Relaxed structures: P-3m1 NiTe2(0001) on R-3m GeSb2Te4(0001)

9 cells of NiTe2(0001) on 7 of GeSb2Te4(0001), with [1-210] along [41-50]; the film is strained by −2.4% and −2.4% in the plane and +3.8% along its normal. The learned potential PET-MAD placed the film on the substrate, for up to three pairs of terminations. DFT then relaxed up to 6 Å on each side of the interface, with the rest of the substrate held and the rest of the film rigid, and the same atoms of each slab alone.

The interface (14 Ge, 27 Ni, 28 Sb and 110 Te atoms), relaxed in r2SCAN+rVV10:
179
Lattice="-2.1299 11.0674 0 -8.5197 -7.3783 0 0 0 56" pbc="T T F"
Te -8.518 -4.918 7.21
Te -6.388 -1.229 7.21
Te -2.128 -1.229 7.21
Te -8.518 2.46 7.21
Te -4.258 2.46 7.21
Te -6.388 6.149 7.21
Te -2.128 6.149 7.21
Sb -8.514 -2.457 8.909
Sb -4.254 -2.457 8.909
Sb -6.384 1.232 8.909
Sb -2.124 1.232 8.909
Sb -8.514 4.921 8.909
Sb -4.254 4.921 8.909
Sb -2.124 8.61 8.909
Te -8.518 -7.376 10.92
Te -6.388 -3.687 10.92
Te -8.518 0.002 10.92
Te -4.258 0.002 10.92
Te -6.388 3.691 10.92
Te -2.129 3.692 10.92
Te -4.259 7.381 10.92
Ge -8.52 -4.919 12.576
Ge -6.39 -1.23 12.576
Ge -2.13 -1.23 12.576
Ge -8.52 2.459 12.576
Ge -4.26 2.459 12.576
Ge -6.39 6.148 12.576
Ge -2.13 6.149 12.576
Te -8.52 -2.459 14.265
Te -4.26 -2.459 14.265
Te -6.39 1.23 14.265
Te -2.13 1.23 14.265
Te -8.52 4.919 14.265
Te -4.26 4.919 14.265
Te -2.13 8.608 14.265
Sb -6.39 -3.689 16.274
Sb -8.52 0 16.274
Sb -4.26 0 16.274
Sb 0 0 16.274
Sb -6.39 3.689 16.274
Sb -2.13 3.689 16.274
Sb -4.26 7.378 16.274
Te -8.52 -4.919 17.974
Te -6.39 -1.23 17.974
Te -2.13 -1.23 17.974
Te -8.52 2.459 17.974
Te -4.26 2.459 17.974
Te -6.39 6.148 17.974
Te -2.13 6.149 17.974
Te -8.52 -2.459 20.929
Te -4.26 -2.459 20.929
Te -6.39 1.23 20.929
Te -2.13 1.23 20.929
Te -8.52 4.919 20.929
Te -4.26 4.919 20.929
Te -2.13 8.608 20.929
Sb -6.39 -3.689 22.629
Sb -8.52 0 22.629
Sb -4.26 0 22.629
Sb 0 0 22.629
Sb -6.39 3.689 22.629
Sb -2.13 3.689 22.629
Sb -4.26 7.378 22.629
Te -8.52 -4.919 24.637
Te -6.39 -1.23 24.637
Te -2.13 -1.23 24.637
Te -8.52 2.459 24.637
Te -4.26 2.459 24.637
Te -6.39 6.148 24.637
Te -2.13 6.149 24.637
Ge -8.52 -2.459 26.326
Ge -4.26 -2.459 26.326
Ge -6.39 1.23 26.326
Ge -2.13 1.23 26.326
Ge -8.52 4.919 26.326
Ge -4.26 4.919 26.326
Ge -2.13 8.608 26.326
Te -6.395 -3.699 28.008
Te -8.519 0.001 27.986
Te -4.266 -0.003 27.976
Te -0.011 0.01 28.002
Te -6.394 3.688 27.976
Te -2.123 3.691 27.998
Te -4.265 7.374 28.001
Sb -8.52 -4.913 30.025
Sb -6.399 -1.221 29.999
Sb -2.141 -1.215 29.988
Sb -8.51 2.479 29.994
Sb -4.26 2.455 29.992
Sb -6.396 6.144 29.997
Sb -2.119 6.147 29.989
Te -4.281 -2.478 31.69
Te -8.503 -2.431 31.721
Te -6.391 1.244 31.708
Te -2.17 1.24 31.716
Te -8.525 4.908 31.724
Te -4.237 4.899 31.688
Te -2.138 8.641 31.672
Te -6.383 -4.257 35.051
Te -3.517 -1.788 35.11
Te -7.098 -0.597 35.059
Te -0.685 0.622 35.063
Te -4.269 1.883 35.052
Te -7.809 3.08 35.057
Te -1.458 4.32 35.065
Te -5.004 5.591 35.108
Te -2.135 7.983 35.131
Ni -8.522 -4.695 36.405
Ni -5.67 -2.232 36.429
Ni -9.223 -1.038 36.44
Ni -2.827 0.256 36.436
Ni -6.393 1.443 36.42
Ni -9.938 2.665 36.44
Ni -3.579 3.922 36.432
Ni -7.135 5.137 36.43
Ni -4.271 7.609 36.482
Te -7.797 -2.674 37.751
Te -4.965 -0.188 37.751
Te -8.516 1.012 37.755
Te -2.136 2.293 37.751
Te -5.711 3.485 37.752
Te -9.258 4.714 37.753
Te -2.845 5.944 37.772
Te -6.415 7.168 37.772
Te -3.558 9.66 37.775
Te -6.333 -4.108 40.582
Te -3.493 -1.649 40.582
Te -7.043 -0.419 40.582
Te -0.653 0.811 40.582
Te -4.203 2.041 40.582
Te -7.753 3.27 40.582
Te -1.363 4.5 40.582
Te -4.913 5.73 40.582
Te -2.073 8.189 40.582
Ni -8.464 -4.518 41.938
Ni -5.624 -2.058 41.938
Ni -9.174 -0.828 41.938
Ni -2.784 0.401 41.938
Ni -6.334 1.631 41.938
Ni -9.884 2.861 41.938
Ni -3.494 4.09 41.938
Ni -7.044 5.32 41.938
Ni -4.204 7.78 41.938
Te -7.754 -2.469 43.293
Te -4.914 -0.009 43.293
Te -8.463 1.221 43.293
Te -2.074 2.45 43.293
Te -5.624 3.68 43.293
Te -9.174 4.91 43.293
Te -2.784 6.139 43.293
Te -6.334 7.369 43.293
Te -3.494 9.829 43.293
Te -6.334 -4.113 46.1
Te -3.494 -1.653 46.1
Te -7.044 -0.424 46.1
Te -0.654 0.806 46.1
Te -4.204 2.036 46.1
Te -7.754 3.265 46.1
Te -1.364 4.495 46.1
Te -4.914 5.725 46.1
Te -2.074 8.184 46.1
Ni -8.463 -4.522 47.436
Ni -5.623 -2.063 47.436
Ni -9.173 -0.833 47.436
Ni -2.783 0.397 47.436
Ni -6.333 1.626 47.436
Ni -9.883 2.856 47.436
Ni -3.493 4.086 47.436
Ni -7.043 5.315 47.436
Ni -4.203 7.775 47.436
Te -7.754 -2.473 48.821
Te -4.914 -0.013 48.821
Te -8.464 1.216 48.821
Te -2.074 2.446 48.821
Te -5.624 3.676 48.821
Te -9.174 4.906 48.821
Te -2.784 6.135 48.821
Te -6.334 7.365 48.821
Te -3.494 9.824 48.821

The strained slab of P-3m1 NiTe2(0001) alone (27 Ni and 54 Te atoms), relaxed in r2SCAN+rVV10:
81
Lattice="-2.1299 11.0674 0 -8.5197 -7.3783 0 0 0 26.88" pbc="T T F"
Te -6.397 -4.292 6.585
Te -3.558 -1.832 6.585
Te -7.107 -0.602 6.585
Te -0.718 0.627 6.585
Te -4.268 1.857 6.585
Te -7.817 3.087 6.585
Te -1.428 4.316 6.585
Te -4.978 5.546 6.585
Te -2.138 8.006 6.585
Ni -8.531 -4.712 7.955
Ni -5.691 -2.252 7.954
Ni -9.241 -1.023 7.954
Ni -2.851 0.207 7.954
Ni -6.401 1.437 7.954
Ni -9.951 2.666 7.954
Ni -3.561 3.896 7.954
Ni -7.111 5.126 7.955
Ni -4.271 7.585 7.955
Te -7.826 -2.675 9.277
Te -4.986 -0.216 9.277
Te -8.536 1.014 9.277
Te -2.146 2.244 9.277
Te -5.696 3.473 9.277
Te -9.246 4.703 9.277
Te -2.856 5.933 9.277
Te -6.406 7.162 9.277
Te -3.566 9.622 9.277
Te -6.388 -4.276 12.085
Te -3.548 -1.816 12.085
Te -7.098 -0.586 12.085
Te -0.708 0.643 12.085
Te -4.258 1.873 12.085
Te -7.808 3.103 12.085
Te -1.418 4.332 12.085
Te -4.968 5.562 12.085
Te -2.128 8.021 12.085
Ni -8.519 -4.685 13.441
Ni -5.679 -2.226 13.441
Ni -9.229 -0.996 13.441
Ni -2.839 0.234 13.441
Ni -6.389 1.463 13.441
Ni -9.939 2.693 13.441
Ni -3.549 3.923 13.441
Ni -7.099 5.153 13.441
Ni -4.259 7.612 13.441
Te -7.809 -2.636 14.796
Te -4.969 -0.177 14.796
Te -8.518 1.053 14.796
Te -2.129 2.283 14.796
Te -5.679 3.512 14.796
Te -9.228 4.742 14.796
Te -2.839 5.972 14.796
Te -6.388 7.202 14.796
Te -3.549 9.661 14.796
Te -6.389 -4.28 17.602
Te -3.549 -1.821 17.602
Te -7.099 -0.591 17.602
Te -0.709 0.638 17.602
Te -4.259 1.868 17.602
Te -7.809 3.098 17.602
Te -1.419 4.328 17.602
Te -4.969 5.557 17.602
Te -2.129 8.017 17.602
Ni -8.518 -4.69 18.939
Ni -5.678 -2.23 18.939
Ni -9.228 -1.001 18.939
Ni -2.838 0.229 18.939
Ni -6.388 1.459 18.939
Ni -9.938 2.688 18.939
Ni -3.548 3.918 18.939
Ni -7.098 5.148 18.939
Ni -4.258 7.607 18.939
Te -7.809 -2.64 20.324
Te -4.969 -0.181 20.324
Te -8.519 1.049 20.324
Te -2.129 2.279 20.324
Te -5.679 3.508 20.324
Te -9.229 4.738 20.324
Te -2.839 5.968 20.324
Te -6.389 7.197 20.324
Te -3.549 9.657 20.324
